Relaxed surfaces of ZnSc4N3 (P63/mmc)

Miller indices refer to the conventional cell with roughly a = 3.2 Å, c = 24.7 Å. A slab's termination, or an adsorbate's site, needn't be the most stable one. Unless it was free, the lattice is the bulk crystal's, which may come from another functional.

A (0001) slab (6 N, 8 Sc and 2 Zn atoms, net moment 2.1 μB), relaxed in r2SCAN with the first 9 atoms held:
16
Lattice="3.1897 0 0 -1.5948 2.7624 0 0 0 37.2081" pbc="T T F"
Sc 1.595 0.921 12.348
N 0 0 13.615
Sc 0 1.842 14.882
N 1.595 0.921 16.257
Sc 0 0 17.429
Zn 0 1.842 19.78
Sc 0 0 22.131
N 1.595 0.921 23.303
Sc 0 1.842 24.678
Zn 1.595 0.921 7.583
Sc 0 0 9.814
N 0 1.842 10.972
N 0 0 25.951
Sc 1.595 0.921 27.2
N 0 1.842 28.609
Sc 0 0 29.722

A (10-10) slab (24 N, 32 Sc and 8 Zn atoms, net moment 2.3 μB), relaxed in r2SCAN:
64
Lattice="3.1897 0 0 0 24.6592 0 0 0 30.5533" pbc="T T F"
Sc 1.595 16.116 8.566
Sc 1.595 20.872 8.566
Zn 0 18.494 9.22
N 0 14.967 9.354
N 0 22.022 9.354
Sc 1.595 13.613 10.348
Sc 1.595 23.376 10.348
N 0 12.366 11.178
Sc 0 16.123 11.217
Zn 1.595 18.494 11.237
Sc 0 20.866 11.217
N 0 24.623 11.178
Sc 1.595 1.209 12.101
Sc 1.595 11.12 12.101
N 1.595 14.932 12.1
N 1.595 22.057 12.1
N 0 2.582 12.97
N 0 9.747 12.97
Sc 0 13.621 13.036
Sc 0 23.368 13.036
Zn 0 18.494 13.246
Sc 1.595 3.764 13.77
Sc 1.595 8.565 13.77
N 1.595 0.005 13.896
N 1.595 12.325 13.896
Sc 1.595 16.15 13.985
Sc 1.595 20.839 13.985
Sc 0 1.272 14.795
Sc 0 11.057 14.795
Zn 0 6.165 14.863
N 0 14.976 14.875
N 0 22.012 14.875
N 1.595 2.647 15.678
N 1.595 9.683 15.678
Zn 1.595 18.494 15.691
Sc 1.595 13.602 15.758
Sc 1.595 23.387 15.758
Sc 0 3.82 16.568
Sc 0 8.51 16.568
N 0 12.335 16.657
N 0 24.654 16.657
Sc 0 16.094 16.784
Sc 0 20.895 16.784
Zn 1.595 6.165 17.307
Sc 1.595 1.292 17.517
Sc 1.595 11.038 17.517
N 1.595 14.912 17.583
N 1.595 22.077 17.583
N 0 2.602 18.453
N 0 9.727 18.453
Sc 0 13.539 18.452
Sc 0 23.45 18.452
Sc 1.595 3.793 19.336
Zn 0 6.165 19.316
Sc 1.595 8.536 19.336
N 1.595 0.037 19.376
N 1.595 12.293 19.376
Sc 0 1.284 20.205
Sc 0 11.046 20.205
N 1.595 2.637 21.199
N 1.595 9.692 21.199
Zn 1.595 6.165 21.333
Sc 0 3.787 21.987
Sc 0 8.543 21.987

A (10-11) slab (24 N, 32 Sc and 8 Zn atoms, net moment 2.3 μB), relaxed in r2SCAN with the first 41 atoms held:
64
Lattice="3.1897 0 0 1.5948 24.8134 0 0 0 30.6518" pbc="T T F"
N 3.19 23.891 11.797
N 3.19 8.807 11.96
Sc 3.19 12.692 12.395
N 1.595 21.163 12.418
Sc 1.595 7.54 12.745
Sc 3.19 0.234 12.853
Zn 3.19 17.559 12.94
N 1.595 11.33 13.169
Zn 3.19 5.101 13.398
Sc 3.19 22.427 13.486
Sc 1.595 15.12 13.594
N 1.595 1.498 13.921
Sc 3.19 9.969 13.943
Sc 1.595 19.793 14.117
N 3.19 13.853 14.378
N 1.595 23.583 14.542
N 1.595 8.5 14.705
Sc 3.19 2.56 14.966
Sc 1.595 12.384 15.14
N 3.19 20.855 15.163
Sc 3.19 7.233 15.49
Sc 3.19 24.74 15.598
Zn 1.595 17.252 15.686
N 3.19 11.023 15.914
Zn 1.595 4.794 16.143
Sc 1.595 22.119 16.231
Sc 3.19 14.813 16.339
N 3.19 1.19 16.666
Sc 1.595 9.661 16.688
Sc 3.19 19.486 16.862
N 1.595 13.546 17.123
N 3.19 23.276 17.287
N 3.19 8.192 17.45
Sc 1.595 2.252 17.711
Sc 3.19 12.077 17.885
N 1.595 20.548 17.908
Sc 1.595 6.925 18.235
Sc 1.595 24.432 18.343
N 1.595 10.715 18.66
Zn 3.19 4.486 18.888
Sc 3.19 21.812 18.976
Sc 1.595 15.6 8.19
Sc 1.595 20.459 8.749
N 3.19 14.391 8.873
Zn 3.19 17.978 8.933
Sc 1.595 12.931 9.738
N 3.19 21.499 9.681
N 3.19 11.613 10.449
Sc 3.19 15.37 10.833
Sc 1.595 22.722 10.832
Zn 1.595 17.759 10.91
Sc 1.595 10.254 11.26
Sc 3.19 20.107 11.376
N 1.595 14.091 11.6
Sc 3.19 9.355 19.337
N 1.595 0.828 19.421
N 1.595 22.975 20.036
N 1.595 7.895 20.191
Sc 3.19 1.954 20.416
Sc 3.19 6.684 20.913
Sc 3.19 24.132 20.988
Zn 1.595 4.161 21.356
N 3.19 0.581 22.157
Sc 1.595 1.597 23.028

A (10-12) slab (24 N, 32 Sc and 8 Zn atoms, net moment 2.1 μB), relaxed in r2SCAN with the first 38 atoms held:
64
Lattice="3.1897 0 0 0 25.2705 0 0 0 30.0452" pbc="T T F"
Sc 0 14.545 11.813
N 0 7.843 12.199
Sc 0 24.494 12.155
N 1.595 13.2 12.455
Sc 1.595 21.82 12.499
Sc 1.595 6.498 12.841
Sc 0 19.133 12.841
Sc 0 11.657 13.053
Zn 0 4.003 13.226
N 1.595 0.364 13.354
N 1.595 10.22 13.675
N 0 22.855 13.675
N 1.595 20.076 13.996
Zn 0 16.437 14.124
Sc 0 8.782 14.296
Sc 0 1.306 14.509
Sc 1.595 13.941 14.509
N 1.595 7.239 14.894
Sc 1.595 23.89 14.85
N 0 12.596 15.151
Sc 0 21.216 15.195
Sc 0 5.894 15.537
Sc 1.595 18.529 15.537
Sc 1.595 11.053 15.749
Zn 1.595 3.399 15.921
N 0 25.03 16.049
N 0 9.616 16.37
N 1.595 22.251 16.37
N 0 19.472 16.691
Zn 1.595 15.833 16.82
Sc 1.595 8.178 16.992
Sc 1.595 0.702 17.204
Sc 0 13.337 17.204
Sc 0 23.286 17.546
N 0 6.635 17.59
N 1.595 11.992 17.846
Sc 1.595 20.612 17.89
Sc 1.595 5.29 18.232
Sc 0 20.357 7.625
N 1.595 21.271 8.601
Zn 0 17.626 9
Sc 1.595 15.053 9.168
N 0 13.782 9.762
Sc 0 22.402 9.902
Sc 1.595 19.717 10.181
Sc 1.595 12.231 10.463
N 0 10.832 11.008
N 1.595 23.443 10.974
N 0 20.728 11.295
Zn 1.595 17.001 11.378
Sc 1.595 9.368 11.662
Sc 0 10.467 18.383
Zn 0 2.834 18.667
N 1.595 24.377 18.75
N 1.595 9.003 19.037
N 0 21.663 19.072
Sc 0 7.605 19.582
Sc 0 0.119 19.864
Sc 1.595 22.704 20.143
N 1.595 6.053 20.284
Sc 0 4.782 20.878
Zn 1.595 2.209 21.045
N 0 23.835 21.445
Sc 1.595 24.748 22.42

A (10-18) slab (30 N, 40 Sc and 10 Zn atoms, net moment 5.5 μB), relaxed in r2SCAN with the first 29 atoms held:
80
Lattice="3.1897 0 0 0 33.1125 0 0 0 25.1858" pbc="T T F"
Zn 1.595 0.289 10.681
N 0 21.313 10.975
N 1.595 28.32 11.073
Zn 0 16.231 11.367
Sc 1.595 26.067 11.526
Sc 0 2.655 11.564
Sc 0 19.211 11.564
N 1.595 4.142 11.661
Sc 0 5.78 11.893
N 1.595 7.338 12.052
N 1.595 23.895 12.052
Sc 0 8.896 12.212
N 1.595 10.535 12.444
Sc 0 12.022 12.54
Sc 0 28.578 12.54
Sc 1.595 21.722 12.578
Zn 0 31.558 12.738
N 1.595 19.469 13.032
N 0 26.477 13.13
Zn 1.595 14.388 13.424
Sc 1.595 0.811 13.621
Sc 1.595 17.367 13.621
Sc 0 24.224 13.584
N 0 2.298 13.718
Sc 1.595 3.937 13.95
N 0 5.495 14.11
N 0 22.051 14.11
Sc 1.595 7.053 14.269
N 0 8.691 14.501
Sc 0 6.502 7.474
N 1.595 7.872 7.587
Sc 0 9.501 7.865
N 1.595 11.034 7.989
N 1.595 27.229 8.115
Sc 0 12.53 8.207
N 1.595 14.202 8.34
Sc 0 15.588 8.448
Sc 0 32.082 8.407
Sc 1.595 25.352 8.593
Zn 0 1.912 8.91
N 1.595 23.098 9.11
Sc 0 27.938 9.131
N 0 30.311 9.188
Sc 1.595 4.49 9.491
Sc 1.595 21.188 9.519
N 0 5.973 9.552
Zn 1.595 17.795 9.638
Sc 1.595 7.626 9.858
N 0 9.182 9.987
N 0 25.661 10.005
Sc 1.595 10.742 10.203
N 0 12.369 10.368
Sc 1.595 13.887 10.529
Sc 0 23.542 10.48
Sc 1.595 30.344 10.459
Zn 1.595 30.25 14.368
Sc 1.595 10.159 14.579
Sc 0 19.848 14.636
Sc 1.595 26.721 14.623
N 0 17.647 15.154
N 1.595 24.666 15.283
Sc 0 15.474 15.636
Sc 1.595 22.375 15.621
Zn 0 12.477 15.683
Zn 0 28.861 15.748
N 1.595 0.522 15.816
Sc 0 32.231 15.757
Sc 0 2.175 15.931
N 1.595 3.675 16.133
Sc 0 5.229 16.257
N 1.595 20.218 16.265
N 1.595 6.854 16.515
Sc 0 8.26 16.64
Sc 1.595 17.896 16.668
Sc 0 24.683 16.736
N 1.595 15.755 16.94
N 0 22.717 17.063
Zn 1.595 10.925 17.257
Sc 0 20.745 17.587
Sc 1.595 13.97 17.831

A (10-17) slab (30 N, 40 Sc and 10 Zn atoms, net moment 5.4 μB), relaxed in r2SCAN with the first 26 atoms held:
80
Lattice="3.1897 0 0 1.5948 31.3365 0 0 0 25.5892" pbc="T T F"
N 3.19 16.327 10.892
Sc 1.595 17.817 10.89
N 3.19 25.28 10.892
Sc 1.595 30.061 11.13
Zn 3.19 20.235 11.616
Sc 3.19 23.222 11.618
N 1.595 27.927 11.797
Sc 1.595 1.297 11.977
Zn 1.595 4.283 11.979
Sc 1.595 25.794 12.465
Sc 3.19 6.701 12.705
N 1.595 8.192 12.703
N 3.19 30.575 12.703
Sc 3.19 9.842 12.827
N 1.595 11.407 12.884
Sc 3.19 12.972 12.942
N 1.595 14.622 13.065
Sc 3.19 16.113 13.064
N 1.595 23.576 13.066
Sc 3.19 28.356 13.304
Zn 1.595 18.531 13.79
Sc 1.595 21.517 13.792
N 3.19 26.223 13.971
Zn 3.19 2.578 14.152
Sc 1.595 30.929 14.151
Sc 3.19 24.09 14.639
Sc 1.595 4.511 7.623
N 1.595 31.009 7.665
Zn 1.595 7.515 7.928
Sc 1.595 29.157 8.255
Sc 3.19 10.206 8.359
N 1.595 11.614 8.398
N 1.595 2.793 8.534
Sc 1.595 0.44 8.617
Sc 3.19 13.249 8.56
N 1.595 14.809 8.586
Sc 3.19 16.305 8.692
N 1.595 17.991 8.706
Sc 3.19 19.386 8.72
N 1.595 26.947 8.914
Sc 1.595 25.063 9.447
N 3.19 29.564 9.638
Zn 3.19 6.055 9.668
Sc 3.19 2.928 9.797
Zn 1.595 21.658 9.8
Sc 3.19 27.473 10.255
Sc 1.595 8.43 10.546
N 3.19 9.91 10.504
N 3.19 0.965 10.644
Sc 1.595 11.542 10.669
N 3.19 13.111 10.703
Sc 1.595 14.671 10.814
Sc 1.595 4.978 14.845
N 3.19 6.505 14.902
N 1.595 28.898 14.95
Sc 1.595 8.143 14.96
N 3.19 9.709 15.069
Sc 1.595 11.274 15.102
Sc 1.595 14.387 15.229
N 3.19 12.91 15.269
N 3.19 21.913 15.305
Sc 1.595 26.677 15.464
Sc 3.19 19.774 15.929
Zn 1.595 1.148 15.976
Zn 3.19 16.78 16.166
N 1.595 24.564 16.248
Sc 3.19 29.089 16.356
Sc 1.595 22.264 16.795
N 3.19 27.131 16.872
Sc 3.19 3.432 17.044
N 1.595 4.819 17.052
Sc 3.19 6.506 17.071
N 1.595 8.009 17.187
Sc 3.19 9.566 17.213
N 1.595 20.141 17.21
N 1.595 11.207 17.375
Sc 3.19 12.613 17.414
Sc 3.19 25.192 17.524
Zn 1.595 15.334 17.847
Sc 1.595 18.414 18.212

A (10-18) slab (30 N, 40 Sc and 10 Zn atoms, net moment 4.1 μB), relaxed in r2SCAN with the first 30 atoms held:
80
Lattice="3.1897 0 0 0 33.1125 0 0 0 25.0881" pbc="T T F"
Sc 0 12.584 10.647
N 1.595 14.222 10.879
Sc 0 15.709 10.975
Sc 1.595 25.409 11.013
Sc 0 32.265 10.975
Zn 0 2.133 11.173
N 1.595 23.156 11.467
N 0 30.164 11.564
Zn 1.595 18.075 11.858
Sc 0 27.911 12.018
Sc 1.595 4.498 12.056
Sc 1.595 21.055 12.056
N 0 5.986 12.152
Sc 1.595 7.624 12.384
N 0 9.182 12.544
N 0 25.738 12.544
Sc 1.595 10.74 12.704
N 0 12.378 12.936
Sc 1.595 13.866 13.032
Sc 1.595 30.422 13.032
Sc 0 23.566 13.07
Zn 1.595 0.289 13.23
N 0 21.313 13.524
N 1.595 28.32 13.621
Zn 0 16.231 13.915
Sc 0 2.655 14.113
Sc 0 19.211 14.113
Sc 1.595 26.067 14.075
N 1.595 4.142 14.21
Sc 0 5.78 14.441
N 0 0.22 7.428
Sc 1.595 8.335 7.965
Sc 1.595 24.686 7.975
Sc 0 31.44 8.047
N 0 9.708 8.07
Sc 1.595 11.333 8.337
Sc 1.595 0.893 8.364
N 0 12.877 8.46
N 0 29.385 8.616
Sc 1.595 14.376 8.671
Zn 1.595 20.846 8.715
N 0 16.036 8.808
Sc 1.595 17.448 8.883
Sc 0 27.371 8.927
N 0 24.923 9.324
Zn 1.595 3.743 9.43
N 1.595 31.922 9.455
Sc 0 6.325 9.984
N 1.595 7.816 10.044
Sc 0 22.858 10.038
Sc 1.595 29.716 9.958
Zn 0 19.518 10.168
Sc 0 9.466 10.344
N 1.595 27.541 10.448
N 1.595 11.025 10.464
N 1.595 7.339 14.624
N 1.595 23.935 14.64
Sc 0 8.898 14.744
Zn 0 31.959 14.92
N 1.595 10.548 15.044
Sc 0 12.039 15.104
Sc 1.595 21.76 15.13
Sc 0 28.619 15.051
N 1.595 19.554 15.633
Zn 1.595 14.621 15.658
N 0 26.554 15.765
Sc 1.595 0.916 16.205
Sc 0 24.105 16.161
N 0 2.328 16.28
Sc 1.595 3.988 16.417
Zn 1.595 30.63 16.373
N 0 22.091 16.472
N 0 5.487 16.628
Sc 1.595 17.471 16.724
Sc 1.595 7.031 16.751
N 0 8.656 17.018
Sc 0 20.036 17.041
Sc 1.595 10.029 17.123
Sc 1.595 26.791 17.113
N 0 18.144 17.66

A (10-17) slab (30 N, 40 Sc and 10 Zn atoms, net moment 3.4 μB), relaxed in r2SCAN with the first 31 atoms held:
80
Lattice="3.1897 0 0 1.5948 31.3365 0 0 0 25.2824" pbc="T T F"
Zn 1.595 8.304 10.949
Sc 1.595 11.29 10.951
N 3.19 15.996 11.13
Sc 1.595 20.701 11.31
Zn 1.595 23.688 11.311
Sc 3.19 13.862 11.797
N 1.595 18.643 12.036
Sc 3.19 26.106 12.037
N 1.595 27.596 12.036
Sc 3.19 29.247 12.16
N 1.595 30.812 12.217
Sc 1.595 1.04 12.274
N 3.19 2.69 12.398
Sc 1.595 4.181 12.396
N 3.19 11.644 12.398
Sc 1.595 16.424 12.636
Zn 3.19 6.599 13.123
Sc 3.19 9.586 13.124
N 1.595 14.291 13.304
Sc 3.19 18.997 13.483
Zn 3.19 21.983 13.485
Sc 1.595 12.158 13.971
N 3.19 16.938 14.209
Sc 1.595 24.401 14.211
N 3.19 25.892 14.21
Sc 1.595 27.542 14.334
N 3.19 29.107 14.391
Sc 1.595 30.672 14.448
N 1.595 0.986 14.572
Sc 3.19 2.476 14.57
N 1.595 9.94 14.572
Sc 3.19 16.915 7.583
Sc 3.19 29.682 7.704
N 1.595 31.054 7.726
N 1.595 21.717 7.812
Sc 1.595 1.363 7.895
N 3.19 2.899 7.918
Sc 1.595 4.406 8.038
N 3.19 6.084 8.059
Sc 1.595 7.473 8.07
N 3.19 15.023 8.229
Sc 1.595 19.846 8.379
Sc 3.19 22.398 8.736
Sc 3.19 13.072 8.766
N 1.595 17.58 8.834
Zn 3.19 9.773 9.089
Zn 3.19 25.28 9.447
Sc 1.595 15.497 9.662
N 3.19 20.248 9.822
N 3.19 29.299 9.813
Sc 1.595 27.813 9.853
N 1.595 1.183 10.035
Sc 1.595 30.96 10.009
Sc 3.19 2.754 10.149
N 1.595 4.389 10.205
N 1.595 13.314 10.172
Sc 3.19 5.916 10.266
Sc 3.19 18.115 10.482
Sc 3.19 14.731 14.806
Sc 1.595 7.91 15.285
Zn 1.595 20.656 15.256
Zn 1.595 4.791 15.468
N 3.19 12.687 15.469
Sc 1.595 17.379 15.593
Sc 3.19 10.334 16.431
Sc 3.19 22.815 16.417
N 1.595 24.225 16.398
Sc 3.19 25.899 16.425
N 3.19 8.009 16.547
N 1.595 15.4 16.502
N 1.595 27.406 16.53
Sc 3.19 28.973 16.551
Sc 1.595 0.683 16.734
N 1.595 30.604 16.699
Zn 3.19 19.45 16.812
Sc 1.595 12.905 16.964
Zn 3.19 3.325 17.206
N 1.595 11.055 17.415
Sc 3.19 6.312 17.471
Sc 3.19 15.75 17.773

A (10-16) slab (30 N, 40 Sc and 10 Zn atoms, net moment 1.3 μB), relaxed in r2SCAN with the first 30 atoms held:
80
Lattice="3.1897 0 0 0 29.7116 0 0 0 26.1462" pbc="T T F"
Sc 1.595 27.168 11.379
N 0 22.383 11.491
Zn 0 3.062 11.818
Sc 0 0.083 12.035
Sc 1.595 14.939 12.035
Sc 1.595 11.798 12.143
N 0 13.453 12.146
N 0 10.233 12.2
N 1.595 25.089 12.2
N 0 7.013 12.255
Sc 1.595 8.668 12.258
Sc 1.595 5.527 12.366
Sc 0 20.383 12.366
Zn 0 17.404 12.583
N 0 27.795 12.91
Sc 1.595 23.01 13.022
Sc 0 25.627 13.671
N 1.595 20.842 13.784
Zn 1.595 1.521 14.111
Sc 0 13.398 14.328
Sc 1.595 28.254 14.328
Sc 0 10.257 14.436
N 1.595 11.912 14.438
N 1.595 5.472 14.548
N 1.595 8.692 14.493
N 0 23.548 14.493
Sc 0 7.127 14.551
Sc 0 3.986 14.658
Sc 1.595 18.842 14.658
Zn 1.595 15.863 14.875
Sc 1.595 17.926 7.473
N 0 16.531 7.57
Sc 0 3.208 7.712
N 0 10.151 7.701
N 0 13.343 7.666
Sc 1.595 14.857 7.672
Sc 1.595 8.775 7.777
Sc 1.595 11.803 7.751
Sc 0 23.253 7.882
N 1.595 28.05 7.884
Zn 0 20.304 8.324
N 0 1.457 8.534
Sc 1.595 26.228 8.479
Sc 0 28.843 8.792
N 1.595 23.829 9.093
Zn 1.595 4.609 9.655
Sc 1.595 1.607 9.797
N 1.595 14.996 9.836
Sc 0 16.524 9.777
N 1.595 8.554 9.909
N 1.595 11.782 9.897
Sc 0 13.356 9.896
N 0 26.56 9.92
Sc 0 10.222 9.983
Sc 0 7.073 10.055
Sc 1.595 21.877 10.13
Zn 1.595 18.945 10.219
Sc 0 24.54 10.728
N 1.595 29.398 10.721
N 1.595 26.289 15.236
Sc 0 21.483 15.293
Zn 0 0.524 15.827
Sc 1.595 24.165 15.923
N 0 19.406 16.111
Sc 1.595 11.772 16.613
N 0 7.169 16.747
Sc 1.595 8.726 16.658
N 0 10.357 16.681
Sc 0 26.639 16.715
Sc 1.595 5.662 16.757
Zn 0 14.412 16.838
N 0 4.01 16.876
N 1.595 22.125 16.895
Sc 1.595 2.621 17.026
N 0 24.688 17.313
Sc 0 17.327 17.352
Zn 1.595 29.072 17.38
Sc 1.595 19.903 17.522
Sc 0 22.875 18.094
N 1.595 18.075 18.217

A (10-16) slab (30 N, 40 Sc and 10 Zn atoms, net moment 3.9 μB), relaxed in r2SCAN with the first 31 atoms held:
80
Lattice="3.1897 0 0 0 29.7116 0 0 0 26.0357" pbc="T T F"
Sc 1.595 23.01 10.946
Sc 0 25.627 11.596
N 1.595 20.842 11.708
Zn 1.595 1.521 12.035
Sc 0 13.398 12.252
Sc 1.595 28.254 12.252
N 1.595 8.692 12.417
Sc 0 10.257 12.36
N 1.595 11.912 12.363
N 0 23.548 12.417
N 1.595 5.472 12.472
Sc 0 7.127 12.475
Sc 0 3.986 12.583
Sc 1.595 18.842 12.583
Zn 1.595 15.863 12.799
N 1.595 26.254 13.127
Sc 0 21.469 13.239
Sc 1.595 24.086 13.888
N 0 19.301 14
Zn 0 29.692 14.328
Sc 1.595 11.857 14.545
Sc 0 26.713 14.545
N 0 7.151 14.71
Sc 1.595 8.716 14.652
N 0 10.371 14.655
N 1.595 22.007 14.71
N 0 3.931 14.765
Sc 1.595 5.586 14.767
Sc 1.595 2.445 14.875
Sc 0 17.301 14.875
Zn 0 14.322 15.092
Sc 1.595 1.497 7.682
Zn 1.595 4.497 7.737
Sc 0 16.375 7.683
N 1.595 14.973 7.786
N 1.595 8.586 7.925
N 1.595 11.785 7.882
Sc 0 13.298 7.882
Sc 0 7.18 7.986
Sc 0 10.23 7.963
Sc 1.595 21.713 8.106
N 0 26.52 8.109
Zn 1.595 18.763 8.519
Sc 0 24.699 8.693
N 1.595 29.596 8.758
Sc 1.595 27.31 9.026
N 0 22.297 9.312
Zn 0 3.183 9.568
Sc 0 0.105 10.007
Sc 1.595 14.974 9.985
N 0 7.037 10.149
N 0 10.239 10.111
Sc 1.595 11.806 10.108
N 0 13.445 10.051
N 1.595 25.023 10.137
Sc 1.595 8.675 10.195
Sc 1.595 5.566 10.303
Sc 0 20.336 10.345
Zn 0 17.395 10.426
N 0 27.872 10.942
Sc 1.595 19.942 15.511
N 0 24.755 15.471
Sc 0 22.615 16.138
N 1.595 17.868 16.33
Zn 1.595 28.399 16.259
Sc 0 10.228 16.831
Sc 0 7.179 16.875
N 1.595 8.811 16.901
Sc 1.595 25.1 16.854
Sc 0 4.109 16.971
N 1.595 5.614 16.968
N 1.595 2.435 17.074
Zn 1.595 12.878 17.052
N 0 20.599 17.118
Sc 0 1.042 17.163
N 1.595 23.192 17.531
Sc 1.595 15.796 17.575
Sc 0 18.372 17.737
Sc 1.595 21.353 18.315
N 0 16.547 18.441

A (10-13) slab (24 N, 32 Sc and 8 Zn atoms, net moment 1.2 μB), relaxed in r2SCAN with the first 25 atoms held:
64
Lattice="3.1897 0 0 1.5948 26.0145 0 0 0 27.8651" pbc="T T F"
N 1.595 12.138 11.688
Sc 3.19 10.542 12.123
Sc 3.19 0.095 12.498
N 1.595 9.047 12.593
Sc 1.595 20.707 12.625
Sc 3.19 23.402 12.56
Sc 3.19 18 12.687
Sc 3.19 7.553 13.062
N 1.595 5.957 13.497
Zn 3.19 15.184 13.684
Sc 1.595 12.662 13.807
N 1.595 18.817 13.933
N 3.19 21.615 13.902
N 1.595 24.412 13.871
Sc 3.19 4.552 13.996
Zn 1.595 2.03 14.12
N 3.19 11.258 14.307
Sc 1.595 9.662 14.742
Sc 3.19 25.23 15.117
N 3.19 8.167 15.211
Sc 3.19 19.827 15.244
Sc 1.595 22.522 15.178
Sc 1.595 17.12 15.305
Sc 1.595 6.673 15.68
N 3.19 5.077 16.115
Sc 3.19 19.691 7.609
Sc 1.595 14.345 8.63
N 1.595 20.481 8.648
Zn 3.19 16.882 8.719
N 3.19 13.022 9.093
Sc 1.595 11.427 9.62
N 3.19 9.958 10.008
Sc 1.595 18.833 10.104
Sc 3.19 21.551 10.092
Sc 1.595 8.474 10.501
N 3.19 6.894 10.911
Zn 1.595 16.036 11.034
Sc 3.19 13.588 11.222
N 1.595 22.295 11.245
Sc 1.595 5.548 11.344
N 3.19 19.684 11.306
N 3.19 25.283 11.708
Zn 3.19 3.001 11.831
Zn 1.595 14.248 15.995
Sc 3.19 11.678 16.46
N 3.19 18.027 16.503
N 1.595 20.721 16.526
N 3.19 23.517 16.497
Sc 1.595 3.628 16.59
Zn 3.19 1.168 16.775
N 1.595 10.33 16.889
Sc 3.19 8.744 17.301
Sc 1.595 24.347 17.727
N 1.595 7.262 17.797
Sc 1.595 18.956 17.754
Sc 3.19 21.672 17.762
Sc 3.19 5.791 18.183
N 1.595 4.193 18.711
Zn 1.595 0.309 19.117
N 3.19 19.867 19.119
N 1.595 22.607 19.136
Sc 3.19 2.868 19.18
Sc 1.595 20.731 20.221
Sc 3.19 23.496 20.31

A (0001) slab (6 N, 8 Sc and 2 Zn atoms, net moment 1.8 μB), relaxed in RPBE with the first 11 atoms held:
16
Lattice="3.2275 0 0 -1.6137 2.7951 0 0 0 37.5276" pbc="T T F"
N 0 1.863 11.036
Sc 1.614 0.932 12.436
N 0 0 13.712
Sc 0 1.863 14.987
N 1.614 0.932 16.388
Sc 0 0 17.554
Zn 0 1.863 19.973
Sc 0 0 22.392
N 1.614 0.932 23.559
Sc 0 1.863 24.959
N 0 0 26.235
Zn 1.614 0.932 7.573
Sc 0 0 9.887
Sc 1.614 0.932 27.494
N 0 1.863 28.934
Sc 0 0 30.039

A (0001) slab with H added as an adsorbate (1 H, 18 N, 24 Sc and 6 Zn atoms, net moment 5.2 μB), relaxed in RPBE with the first 39 atoms held:
49
Lattice="0 5.5902 0 -4.8412 2.7951 0 0 0 37.5276" pbc="T T F"
Zn -1.614 0.932 6.323
Zn -3.227 3.727 6.323
Zn 0 3.727 6.323
Sc 0 0 8.637
Sc -1.614 2.795 8.637
Sc -3.227 5.59 8.637
N -3.227 1.863 9.786
N 0 1.863 9.786
N -1.614 4.658 9.786
Sc -1.614 0.932 11.186
Sc -3.227 3.727 11.186
Sc 0 3.727 11.186
N 0 0 12.462
N -1.614 2.795 12.462
N -3.227 5.59 12.462
Sc -3.227 1.863 13.737
Sc 0 1.863 13.737
Sc -1.614 4.658 13.737
N -1.614 0.932 15.138
N -3.227 3.727 15.138
N 0 3.727 15.138
Sc 0 0 16.304
Sc -1.614 2.795 16.304
Sc -3.227 5.59 16.304
Zn -3.227 1.863 18.723
Zn 0 1.863 18.723
Zn -1.614 4.658 18.723
Sc 0 0 21.142
Sc -1.614 2.795 21.142
Sc -3.227 5.59 21.142
N -1.614 0.932 22.309
N -3.227 3.727 22.309
N 0 3.727 22.309
Sc -3.227 1.863 23.709
Sc 0 1.863 23.709
Sc -1.614 4.658 23.709
N 0 0 24.985
N -1.614 2.795 24.985
N -3.227 5.59 24.985
Sc -1.614 0.932 26.234
Sc -3.227 3.727 26.25
Sc 0 3.727 26.25
N -3.228 1.864 27.68
N -4.841 4.659 27.68
N -1.614 4.658 27.68
Sc -0.029 0.017 28.79
Sc -1.614 2.762 28.79
Sc -3.199 5.607 28.79
H -1.614 0.932 29.874

A (0001) slab with OH added as an adsorbate (1 H, 18 N, 1 O, 24 Sc and 6 Zn atoms, net moment 5 μB), relaxed in RPBE with the first 39 atoms held:
50
Lattice="0 5.5902 0 -4.8412 2.7951 0 0 0 37.5276" pbc="T T F"
Zn -1.614 0.932 6.323
Zn -3.227 3.727 6.323
Zn 0 3.727 6.323
Sc 0 0 8.637
Sc -1.614 2.795 8.637
Sc -3.227 5.59 8.637
N -3.227 1.863 9.786
N 0 1.863 9.786
N -1.614 4.658 9.786
Sc -1.614 0.932 11.186
Sc -3.227 3.727 11.186
Sc 0 3.727 11.186
N 0 0 12.462
N -1.614 2.795 12.462
N -3.227 5.59 12.462
Sc -3.227 1.863 13.737
Sc 0 1.863 13.737
Sc -1.614 4.658 13.737
N -1.614 0.932 15.138
N -3.227 3.727 15.138
N 0 3.727 15.138
Sc 0 0 16.304
Sc -1.614 2.795 16.304
Sc -3.227 5.59 16.304
Zn -3.227 1.863 18.723
Zn 0 1.863 18.723
Zn -1.614 4.658 18.723
Sc 0 0 21.142
Sc -1.614 2.795 21.142
Sc -3.227 5.59 21.142
N -1.614 0.932 22.309
N -3.227 3.727 22.309
N 0 3.727 22.309
Sc -3.227 1.863 23.709
Sc 0 1.863 23.709
Sc -1.614 4.658 23.709
N 0 0 24.985
N -1.614 2.795 24.985
N -3.227 5.59 24.985
Sc -1.614 0.932 26.249
Sc -3.227 3.727 26.249
Sc 0 3.727 26.232
N 0 1.873 27.682
N -1.606 4.654 27.682
N -3.236 7.449 27.682
Sc -1.58 2.815 28.796
Sc -3.262 5.61 28.796
Sc 0 5.551 28.795
O 0 3.727 30.089
H 0 3.728 31.056
